Relaxed structures from a DFT study of the Σ19 (331)[1-10] symmetric tilt grain boundary in bcc W

They can include metastable forms and reference structures, such as a clean host or a free molecule. Learned potentials proposed many of the starting structures, and made any amorphous part.

One form of the boundary (W142), relaxed in r2SCAN:
142
Lattice="8.9633 0 0 2.2408 9.7675 0 0 0 26.2889" pbc="T T T"
W 2.237 8.469 0.043
W 6.726 8.467 0.042
W 4.481 6.927 0.414
W 8.963 6.929 0.404
W 2.238 5.385 0.768
W 6.724 5.384 0.76
W 4.477 3.834 1.116
W 8.967 3.833 1.109
W 2.239 2.294 1.483
W 6.723 2.294 1.469
W 4.48 0.755 1.824
W 8.965 0.755 1.823
W 4.482 8.983 2.221
W 8.963 8.976 2.204
W 2.245 7.439 2.573
W 6.718 7.439 2.569
W 4.481 5.897 2.943
W 8.963 5.889 2.932
W 2.242 4.344 3.309
W 6.721 4.351 3.281
W 4.478 2.806 3.658
W 8.967 2.806 3.655
W 2.241 1.27 4.031
W 6.723 1.263 3.967
W 2.26 9.457 4.389
W 6.704 9.456 4.389
W 8.963 7.924 4.748
W 4.482 7.956 4.795
W 2.246 6.446 5.117
W 6.716 6.45 5.112
W 4.481 4.89 5.425
W 8.964 4.892 5.421
W 6.72 3.291 5.865
W 2.243 3.271 5.955
W 4.524 1.716 6.128
W 8.922 1.715 6.127
W 6.723 0.101 6.396
W 2.242 0.145 6.602
W 2.236 8.58 7.26
W 6.727 8.592 7.266
W 4.485 6.989 7.401
W 8.96 6.991 7.412
W 2.237 5.499 7.519
W 6.727 5.522 7.524
W 4.573 3.712 7.83
W 8.872 3.71 7.82
W 6.721 1.327 8.507
W 0.9 1.409 8.622
W 3.579 1.411 8.622
W 2.241 3.726 9.337
W 6.721 3.774 9.398
W 4.477 5.517 9.678
W 8.97 5.485 9.676
W 2.246 6.981 9.797
W 6.717 6.986 9.808
W 4.48 8.649 9.874
W 8.964 8.515 10.03
W 4.552 0.154 10.625
W 8.892 0.157 10.626
W 2.241 1.741 11.057
W 6.723 1.772 11.106
W 4.473 3.314 11.316
W 8.972 3.313 11.326
W 2.242 4.914 11.768
W 6.724 4.933 11.801
W 4.479 6.485 12.078
W 8.968 6.477 12.08
W 2.245 7.982 12.398
W 6.719 7.986 12.405
W 4.482 9.49 12.764
W 8.963 9.498 12.803
W 4.478 1.301 13.186
W 8.967 1.299 13.187
W 2.241 2.839 13.548
W 6.723 2.84 13.559
W 4.48 4.384 13.905
W 8.967 4.383 13.913
W 2.237 5.934 14.253
W 6.727 5.933 14.26
W 4.481 7.473 14.614
W 8.965 7.473 14.628
W 2.239 9.012 14.967
W 6.724 9.012 14.968
W 2.242 0.792 15.348
W 6.722 0.785 15.366
W 4.486 2.329 15.713
W 8.959 2.329 15.717
W 2.241 3.879 16.076
W 6.724 3.871 16.088
W 4.483 5.417 16.426
W 8.962 5.424 16.454
W 2.238 6.961 16.799
W 6.726 6.961 16.803
W 4.481 8.505 17.111
W 8.963 8.497 17.176
W 4.5 0.311 17.534
W 8.944 0.311 17.533
W 2.241 1.844 17.892
W 6.722 1.812 17.939
W 4.488 3.317 18.257
W 8.958 3.322 18.262
W 2.24 4.876 18.565
W 6.723 4.877 18.569
W 4.484 6.476 19.01
W 8.961 6.497 19.1
W 2.282 8.052 19.271
W 6.68 8.051 19.273
W 4.481 9.666 19.54
W 8.962 9.622 19.746
W 4.477 1.175 20.411
W 8.968 1.188 20.405
W 6.719 2.778 20.546
W 2.244 2.777 20.556
W 4.478 4.246 20.668
W 8.967 4.268 20.664
W 2.332 6.058 20.964
W 6.631 6.055 20.974
W 4.483 8.44 21.651
W 7.625 8.357 21.766
W 10.304 8.358 21.766
W 4.483 5.993 22.542
W 8.963 6.041 22.482
W 2.234 4.282 22.821
W 6.727 4.251 22.822
W 8.958 2.787 22.942
W 6.724 1.119 23.018
W 4.487 2.781 22.953
W 2.24 1.253 23.174
W 2.312 9.611 23.771
W 6.652 9.613 23.769
W 8.963 8.026 24.202
W 4.481 7.996 24.25
W 2.232 6.454 24.47
W 6.731 6.454 24.461
W 4.481 4.834 24.945
W 8.962 4.854 24.912
W 2.237 3.291 25.224
W 6.725 3.283 25.222
W 4.485 1.781 25.549
W 8.959 1.785 25.543
W 2.241 0.27 25.947
W 6.722 0.277 25.909

One form of the boundary (W140), relaxed in r2SCAN:
140
Lattice="8.9633 0 0 -2.2408 9.7675 0 0 0 26.0223" pbc="T T T"
W -0.003 7.472 0.191
W 4.483 7.475 0.184
W 2.24 5.936 0.535
W 6.723 5.943 0.535
W -0.006 4.393 0.88
W 4.485 4.38 0.904
W 2.245 2.84 1.243
W 6.717 2.842 1.235
W -0.001 1.283 1.627
W 4.482 1.291 1.63
W -0.009 9.49 2.028
W 4.489 9.495 2.027
W 2.235 7.979 2.396
W 6.728 7.998 2.43
W 4.485 6.488 2.71
W -0.004 6.466 2.756
W 2.24 4.913 3.01
W 6.723 4.917 3.012
W -0.003 3.352 3.379
W 4.486 3.302 3.505
W 2.204 1.771 3.711
W 6.759 1.771 3.711
W 4.48 0.181 4.195
W 0.001 0.258 4.279
W 0.015 8.551 4.798
W 4.465 8.558 4.787
W 2.223 6.978 4.962
W 6.74 6.985 4.98
W 4.485 5.484 5.082
W -0.004 5.376 5.231
W 2.131 3.795 5.427
W 6.833 3.784 5.427
W 0.005 2.274 5.963
W 3.065 1.412 6.177
W 5.867 1.421 6.18
W 4.478 3.685 6.882
W 2.27 5.542 7.229
W 6.694 5.513 7.232
W 0.002 7.012 7.323
W 4.482 7.006 7.312
W 2.251 8.654 7.373
W 6.714 8.549 7.452
W 2.187 0.129 8.156
W 6.777 0.136 8.155
W 0 1.696 8.555
W 4.482 1.705 8.574
W 2.185 3.268 8.722
W 6.774 3.264 8.727
W -0.001 4.853 9.137
W 4.482 4.883 9.271
W 2.238 6.46 9.595
W 6.727 6.457 9.591
W 0.003 7.957 9.904
W 4.48 7.958 9.903
W 2.24 9.462 10.285
W 6.725 9.478 10.309
W 2.246 1.271 10.679
W 6.719 1.269 10.684
W 0 2.815 11.002
W 4.482 2.813 11.026
W 2.235 4.343 11.36
W 6.729 4.34 11.359
W 0.002 5.88 11.708
W 4.482 5.898 11.74
W 2.242 7.442 12.102
W 6.723 7.443 12.098
W 0.001 8.984 12.47
W 4.483 8.987 12.47
W 0.001 0.766 12.854
W 4.483 0.752 12.853
W 2.24 2.292 13.195
W 6.725 2.296 13.202
W 0 3.825 13.546
W 4.483 3.832 13.546
W 2.238 5.388 13.915
W 6.728 5.375 13.891
W 0.005 6.925 14.247
W 4.477 6.928 14.254
W 2.24 8.476 14.641
W 6.723 8.485 14.638
W 2.233 0.273 15.038
W 6.731 0.277 15.04
W -0.005 1.77 15.441
W 4.488 1.788 15.408
W 2.238 3.279 15.721
W 6.726 3.301 15.767
W -0.001 4.85 16.023
W 4.482 4.854 16.022
W 6.725 6.415 16.39
W 2.236 6.466 16.516
W -0.037 7.997 16.722
W 4.518 7.996 16.722
W 2.242 9.586 17.206
W 6.721 9.509 17.29
W 2.257 1.21 17.798
W 6.708 1.216 17.809
W -0.017 2.783 17.992
W 4.5 2.789 17.973
W 2.237 4.284 18.093
W 6.727 4.391 18.242
W -0.111 5.983 18.438
W 4.591 5.973 18.438
W 6.718 7.494 18.974
W 0.856 8.347 19.191
W 3.658 8.355 19.188
W 2.244 6.082 19.893
W 4.452 4.225 20.24
W 0.028 4.254 20.243
W 2.241 2.762 20.323
W 6.721 2.755 20.334
W 4.471 1.113 20.384
W 0.009 1.219 20.463
W -0.055 9.632 21.166
W 4.535 9.638 21.167
W 2.24 8.063 21.585
W 6.723 8.071 21.566
W -0.052 6.503 21.738
W 4.537 6.499 21.734
W 6.723 4.914 22.148
W 2.24 4.884 22.282
W -0.005 3.31 22.602
W 4.484 3.308 22.606
W 2.242 1.81 22.914
W 6.719 1.81 22.915
W -0.003 0.29 23.321
W 4.482 0.306 23.296
W 0.004 8.498 23.695
W 4.477 8.497 23.69
W 2.24 6.954 24.037
W 6.722 6.953 24.014
W -0.007 5.427 24.37
W 4.488 5.424 24.371
W 6.72 3.888 24.719
W 2.241 3.869 24.751
W 0 2.324 25.109
W 4.481 2.326 25.113
W 2.24 0.78 25.481
W 6.721 0.783 25.482
W 2.24 9.016 25.864
W 6.721 9.002 25.866

One form of the boundary (W70), relaxed in r2SCAN:
70
Lattice="4.4816 0 0 -2.2408 9.7675 0 0 0 26.0872" pbc="T T T"
W 0 6.832 0.001
W 2.241 5.284 0.37
W 0 3.743 0.758
W 2.241 2.221 1.093
W 0 0.686 1.424
W 0 8.9 1.748
W 2.241 7.338 2.149
W 0 5.775 2.548
W 2.241 4.268 2.999
W 0 2.763 3.356
W 2.241 1.223 3.564
W 2.241 9.381 3.917
W 0 7.823 4.221
W 2.241 6.391 4.648
W 0 4.793 5.28
W 2.241 3.221 5.73
W 0 1.572 5.809
W 0 9.756 5.818
W 2.241 5.755 7.059
W 0 7.333 7.097
W 2.241 9.009 7.489
W 2.241 0.984 8.064
W 0 2.488 8.299
W 2.241 3.918 8.759
W 0 5.45 9.055
W 2.241 7.039 9.392
W 0 8.56 9.714
W 0 0.351 10.095
W 2.241 1.89 10.511
W 0 3.449 10.88
W 2.241 4.989 11.261
W 0 6.525 11.588
W 2.241 8.055 11.923
W 0 9.588 12.288
W 0 1.377 12.655
W 2.241 2.935 13.044
W 0 4.484 13.414
W 2.241 6.025 13.801
W 0 7.547 14.137
W 2.241 9.082 14.468
W 2.241 0.867 14.791
W 0 2.429 15.193
W 2.241 3.993 15.592
W 0 5.499 16.043
W 2.241 7.005 16.399
W 0 8.545 16.607
W 0 0.386 16.961
W 2.241 1.944 17.265
W 0 3.377 17.692
W 2.241 4.974 18.323
W 0 6.546 18.774
W 2.241 0.011 18.862
W 2.241 8.195 18.853
W 2.241 2.435 20.141
W 0 4.013 20.103
W 0 0.758 20.533
W 0 8.783 21.108
W 2.241 7.279 21.343
W 0 5.85 21.802
W 2.241 4.318 22.099
W 0 2.729 22.436
W 2.241 1.207 22.758
W 2.241 9.417 23.138
W 0 7.877 23.554
W 2.241 6.318 23.923
W 0 4.779 24.305
W 2.241 3.242 24.631
W 0 1.713 24.966
W 2.241 0.179 25.332
W 2.241 8.39 25.698

One form of the boundary (W70), relaxed in r2SCAN:
70
Lattice="4.4816 0 0 -2.2408 9.7675 0 0 0 26.1293" pbc="T T T"
W 1.12 7.049 0.047
W -1.12 5.513 0.377
W 1.12 3.979 0.739
W 3.361 2.431 1.104
W 1.12 0.869 1.49
W 1.12 9.1 1.889
W -1.12 7.563 2.267
W 1.12 6.035 2.565
W 3.361 4.456 2.922
W 1.12 2.924 3.24
W 3.361 1.447 3.624
W -1.12 9.645 4.046
W 1.12 8.051 4.531
W -1.12 6.423 4.77
W 1.12 4.804 5.003
W 1.12 2.155 5.965
W 3.361 0.699 6.051
W 3.361 3.989 6.37
W -1.12 8.404 6.462
W 1.12 6.275 6.961
W 1.12 8.728 7.882
W 1.12 0.662 8.16
W 3.361 2.165 8.343
W 1.12 3.765 8.564
W -1.12 5.259 8.954
W 1.12 6.765 9.573
W -1.12 8.35 9.859
W 3.361 0.172 10.295
W 1.12 1.726 10.57
W 3.361 3.256 10.864
W 1.12 4.746 11.246
W -1.12 6.3 11.635
W 1.12 7.851 12.039
W -1.12 9.41 12.408
W 3.361 1.195 12.76
W 1.12 2.719 13.112
W 3.361 4.255 13.441
W 1.12 5.788 13.804
W -1.12 7.337 14.169
W 1.12 8.898 14.554
W 1.12 0.668 14.954
W 3.361 2.204 15.332
W 1.12 3.732 15.63
W -1.12 5.311 15.987
W 1.12 6.843 16.304
W -1.12 8.321 16.688
W 3.361 0.122 17.111
W 1.12 1.716 17.596
W 3.361 3.344 17.835
W 1.12 4.963 18.068
W 1.12 7.612 19.03
W -1.12 9.069 19.116
W -1.12 5.778 19.434
W 3.361 1.363 19.527
W 1.12 3.493 20.026
W 1.12 1.04 20.947
W 1.12 9.106 21.224
W -1.12 7.602 21.408
W 1.12 6.002 21.629
W 3.361 4.509 22.019
W 1.12 3.003 22.638
W 3.361 1.417 22.924
W -1.12 9.595 23.36
W 1.12 8.041 23.635
W -1.12 6.511 23.928
W 1.12 5.022 24.31
W 3.361 3.467 24.699
W 1.12 1.916 25.104
W 3.361 0.358 25.472
W -1.12 8.572 25.825

One form of the boundary (W70), relaxed in r2SCAN:
70
Lattice="4.4816 0 0 -2.2408 9.7675 0 0 0 26.0859" pbc="T T T"
W 0 8.844 0.024
W 2.241 7.299 0.392
W 0 5.735 0.765
W 2.241 4.189 1.139
W 0 2.65 1.508
W 2.241 1.126 1.827
W 2.241 9.331 2.202
W 0 7.798 2.565
W 2.241 6.305 2.906
W 0 4.715 3.297
W 2.241 3.144 3.737
W 0 1.544 4.054
W 0 9.726 4.271
W 2.241 8.464 5.076
W 0 6.883 5.156
W 2.241 5.43 5.3
W 0 3.486 5.757
W 2.241 1.432 6.225
W 2.241 3.827 7.202
W 0 5.536 7.428
W 2.241 7.053 7.517
W 0 8.69 7.67
W 0 0.388 8.189
W 2.241 1.876 8.85
W 0 3.467 9.15
W 2.241 5.074 9.553
W 0 6.637 9.794
W 2.241 8.169 10.058
W 0 9.636 10.482
W 0 1.427 10.898
W 2.241 2.98 11.305
W 0 4.537 11.658
W 2.241 6.094 11.993
W 0 7.617 12.334
W 2.241 9.151 12.678
W 2.241 0.923 13.067
W 0 2.468 13.435
W 2.241 4.032 13.808
W 0 5.579 14.182
W 2.241 7.117 14.551
W 0 8.641 14.87
W 0 0.437 15.245
W 2.241 1.97 15.608
W 0 3.462 15.949
W 2.241 5.052 16.34
W 0 6.623 16.78
W 2.241 8.224 17.097
W 2.241 0.042 17.314
W 0 1.303 18.119
W 2.241 2.885 18.199
W 0 4.338 18.343
W 2.241 6.282 18.8
W 0 8.335 19.268
W 0 5.941 20.245
W 2.241 4.232 20.471
W 0 2.714 20.56
W 2.241 1.078 20.713
W 2.241 9.379 21.232
W 0 7.891 21.893
W 2.241 6.301 22.193
W 0 4.693 22.596
W 2.241 3.131 22.837
W 0 1.598 23.101
W 2.241 0.131 23.524
W 2.241 8.341 23.941
W 0 6.787 24.348
W 2.241 5.231 24.701
W 0 3.674 25.036
W 2.241 2.15 25.377
W 0 0.616 25.721

The cleaved cell (W142), relaxed in r2SCAN:
142
Lattice="8.9633 0 0 2.2408 9.7675 0 0 0 39.2889" pbc="T T F"
W 6.708 0.923 6.954
W 4.499 2.424 7.229
W 8.924 2.422 7.231
W 2.231 3.92 7.553
W 6.705 3.909 7.557
W 4.467 5.427 7.866
W 8.957 5.436 7.885
W 6.7 6.931 8.218
W 2.227 6.956 8.225
W 8.95 8.49 8.51
W 4.472 8.47 8.57
W 4.46 0.234 8.834
W 8.961 0.234 8.825
W 2.232 1.756 9.138
W 6.712 1.804 9.263
W 4.473 3.342 9.599
W 8.952 3.338 9.6
W 2.233 4.88 9.962
W 6.711 4.893 9.983
W 4.468 6.426 10.324
W 8.957 6.421 10.33
W 2.223 7.957 10.678
W 6.724 7.959 10.68
W 4.474 9.494 11.026
W 8.958 9.49 11.035
W 4.471 1.266 11.401
W 8.96 1.269 11.401
W 2.232 2.811 11.763
W 6.717 2.828 11.812
W 4.475 4.364 12.168
W 8.957 4.369 12.171
W 2.234 5.912 12.518
W 6.716 5.917 12.52
W 4.475 7.461 12.868
W 8.96 7.459 12.891
W 2.233 9.002 13.224
W 6.723 9.002 13.224
W 2.236 0.778 13.585
W 6.718 0.772 13.598
W 4.474 2.311 13.961
W 8.964 2.31 13.965
W 2.236 3.849 14.328
W 6.724 3.838 14.337
W 4.48 5.388 14.68
W 8.96 5.399 14.703
W 2.238 6.937 15.046
W 6.725 6.934 15.046
W 4.48 8.48 15.356
W 8.963 8.473 15.426
W 4.501 0.283 15.77
W 8.941 0.283 15.772
W 2.241 1.818 16.138
W 6.723 1.787 16.183
W 4.49 3.29 16.499
W 8.958 3.295 16.508
W 2.24 4.853 16.814
W 6.727 4.856 16.819
W 4.489 6.448 17.249
W 8.968 6.475 17.343
W 2.286 8.028 17.515
W 6.684 8.031 17.517
W 4.485 9.628 17.774
W 8.969 9.603 17.997
W 4.482 1.148 18.666
W 8.978 1.163 18.651
W 2.251 2.75 18.804
W 6.723 2.756 18.794
W 4.483 4.221 18.913
W 8.977 4.243 18.911
W 2.339 6.042 19.214
W 6.642 6.037 19.214
W 4.476 8.476 19.935
W 7.627 8.336 20.01
W 10.324 8.345 20.009
W 8.971 6.027 20.72
W 4.496 5.976 20.772
W 6.734 4.236 21.069
W 2.242 4.269 21.067
W 4.497 2.768 21.198
W 8.964 2.772 21.187
W 6.733 1.104 21.255
W 2.25 1.243 21.43
W 2.319 9.602 22.016
W 6.664 9.603 22.012
W 8.974 8.015 22.449
W 4.493 7.979 22.497
W 2.239 6.437 22.726
W 6.742 6.438 22.722
W 4.488 4.822 23.187
W 8.969 4.841 23.155
W 2.243 3.278 23.472
W 6.734 3.265 23.473
W 4.492 1.766 23.798
W 8.967 1.77 23.793
W 2.249 0.251 24.197
W 6.729 0.26 24.165
W 2.246 8.455 24.576
W 6.734 8.452 24.575
W 4.488 6.91 24.945
W 8.969 6.913 24.937
W 2.242 5.371 25.289
W 6.732 5.368 25.288
W 8.97 3.823 25.646
W 4.487 3.821 25.651
W 2.246 2.294 26.018
W 6.729 2.29 26.018
W 4.488 0.756 26.364
W 8.966 0.755 26.363
W 4.486 8.986 26.74
W 8.968 8.987 26.733
W 2.245 7.434 27.082
W 6.726 7.434 27.082
W 4.486 5.879 27.448
W 8.966 5.883 27.446
W 2.244 4.331 27.836
W 6.728 4.329 27.834
W 4.486 2.782 28.222
W 8.966 2.785 28.217
W 2.244 1.252 28.579
W 6.726 1.252 28.58
W 2.241 9.477 28.926
W 6.726 9.476 28.926
W 4.484 7.949 29.273
W 8.965 7.949 29.271
W 2.242 6.398 29.642
W 6.724 6.398 29.642
W 4.484 4.862 30.001
W 8.964 4.861 30
W 2.243 3.281 30.459
W 6.724 3.277 30.458
W 4.483 1.767 30.742
W 8.966 1.765 30.74
W 2.238 0.229 31.038
W 6.719 0.228 31.041
W 2.242 8.465 31.384
W 6.724 8.467 31.384
W 4.484 6.963 31.711
W 8.965 6.963 31.708
W 2.241 5.433 32.047
W 6.724 5.435 32.047
W 4.479 3.982 32.335
W 8.956 3.979 32.333

The cleaved cell (W142), relaxed in r2SCAN:
142
Lattice="8.9633 0 0 2.2408 9.7675 0 0 0 39.2889" pbc="T T F"
W 4.469 2.468 6.845
W 2.265 3.969 7.116
W 6.682 3.965 7.118
W 8.956 5.464 7.441
W 4.467 5.454 7.45
W 2.228 6.967 7.765
W 6.718 6.978 7.779
W 4.467 8.48 8.104
W 8.949 8.5 8.115
W 4.469 0.267 8.403
W 8.952 0.247 8.465
W 2.218 1.782 8.728
W 6.724 1.778 8.72
W 8.956 3.306 9.024
W 4.472 3.35 9.15
W 2.231 4.888 9.497
W 6.716 4.882 9.495
W 4.471 6.436 9.87
W 8.956 6.424 9.853
W 2.228 7.976 10.22
W 6.719 7.966 10.223
W 4.484 9.503 10.564
W 8.947 9.5 10.568
W 4.478 1.272 10.932
W 8.957 1.275 10.925
W 2.228 2.813 11.287
W 6.723 2.813 11.291
W 4.479 4.372 11.703
W 8.955 4.356 11.665
W 2.23 5.909 12.055
W 6.722 5.908 12.055
W 4.474 7.465 12.404
W 8.961 7.462 12.423
W 2.232 9.01 12.759
W 6.723 9.006 12.766
W 2.238 0.786 13.117
W 6.717 0.779 13.129
W 4.481 2.319 13.485
W 8.957 2.318 13.486
W 6.729 3.846 13.862
W 2.23 3.858 13.852
W 4.481 5.391 14.21
W 8.959 5.403 14.237
W 2.238 6.939 14.578
W 6.723 6.939 14.576
W 4.48 8.483 14.89
W 8.964 8.478 14.953
W 4.502 0.286 15.304
W 8.941 0.289 15.302
W 2.239 1.82 15.666
W 6.723 1.789 15.713
W 4.488 3.292 16.029
W 8.958 3.296 16.035
W 2.241 4.857 16.342
W 6.724 4.857 16.346
W 4.49 6.453 16.779
W 8.963 6.476 16.853
W 2.284 8.031 17.047
W 6.685 8.032 17.05
W 4.485 9.637 17.311
W 8.969 9.604 17.528
W 4.483 1.156 18.188
W 8.977 1.172 18.17
W 2.248 2.756 18.333
W 6.722 2.763 18.318
W 4.482 4.228 18.442
W 8.974 4.252 18.436
W 2.338 6.036 18.743
W 6.638 6.035 18.754
W 4.47 8.449 19.444
W 7.633 8.335 19.547
W 10.315 8.341 19.543
W 4.493 5.981 20.311
W 8.973 6.024 20.256
W 6.732 4.226 20.597
W 2.241 4.265 20.596
W 4.494 2.764 20.726
W 8.961 2.767 20.712
W 6.73 1.095 20.777
W 2.247 1.239 20.958
W 2.318 9.597 21.547
W 6.66 9.598 21.548
W 4.488 7.981 22.028
W 8.975 8.013 21.982
W 6.738 6.44 22.236
W 2.24 6.434 22.258
W 4.485 4.822 22.718
W 8.967 4.84 22.679
W 2.242 3.273 22.998
W 6.73 3.267 23.003
W 4.491 1.764 23.326
W 8.963 1.768 23.321
W 2.245 0.248 23.729
W 6.726 0.258 23.696
W 6.73 8.449 24.108
W 2.243 8.453 24.107
W 4.489 6.911 24.478
W 8.964 6.913 24.47
W 2.238 5.371 24.822
W 6.729 5.366 24.82
W 4.476 3.817 25.182
W 8.974 3.818 25.17
W 2.249 2.284 25.542
W 6.718 2.283 25.535
W 4.485 0.749 25.898
W 8.961 0.749 25.888
W 4.483 8.982 26.285
W 8.962 8.977 26.271
W 2.245 7.429 26.617
W 6.717 7.44 26.63
W 4.484 5.879 26.987
W 8.96 5.889 26.985
W 6.718 4.341 27.329
W 2.247 4.336 27.37
W 4.481 2.78 27.749
W 8.962 2.806 27.682
W 6.715 1.242 28.092
W 2.243 1.252 28.099
W 2.233 9.458 28.459
W 6.72 9.475 28.473
W 4.47 7.937 28.828
W 8.971 7.931 28.815
W 2.244 6.385 29.184
W 6.715 6.402 29.173
W 8.957 4.855 29.525
W 4.49 4.851 29.557
W 6.722 3.309 29.888
W 2.261 3.291 29.97
W 8.981 1.79 30.186
W 4.462 1.739 30.329
W 2.211 0.205 30.682
W 6.72 0.217 30.671
W 6.714 8.45 30.928
W 2.22 8.482 30.997
W 4.489 6.945 31.285
W 8.945 6.924 31.268
W 2.235 5.43 31.584
W 6.727 5.392 31.627
W 4.536 3.914 31.934
W 8.949 3.873 31.927
W 6.782 2.382 32.23
W 9.072 0.914 32.444
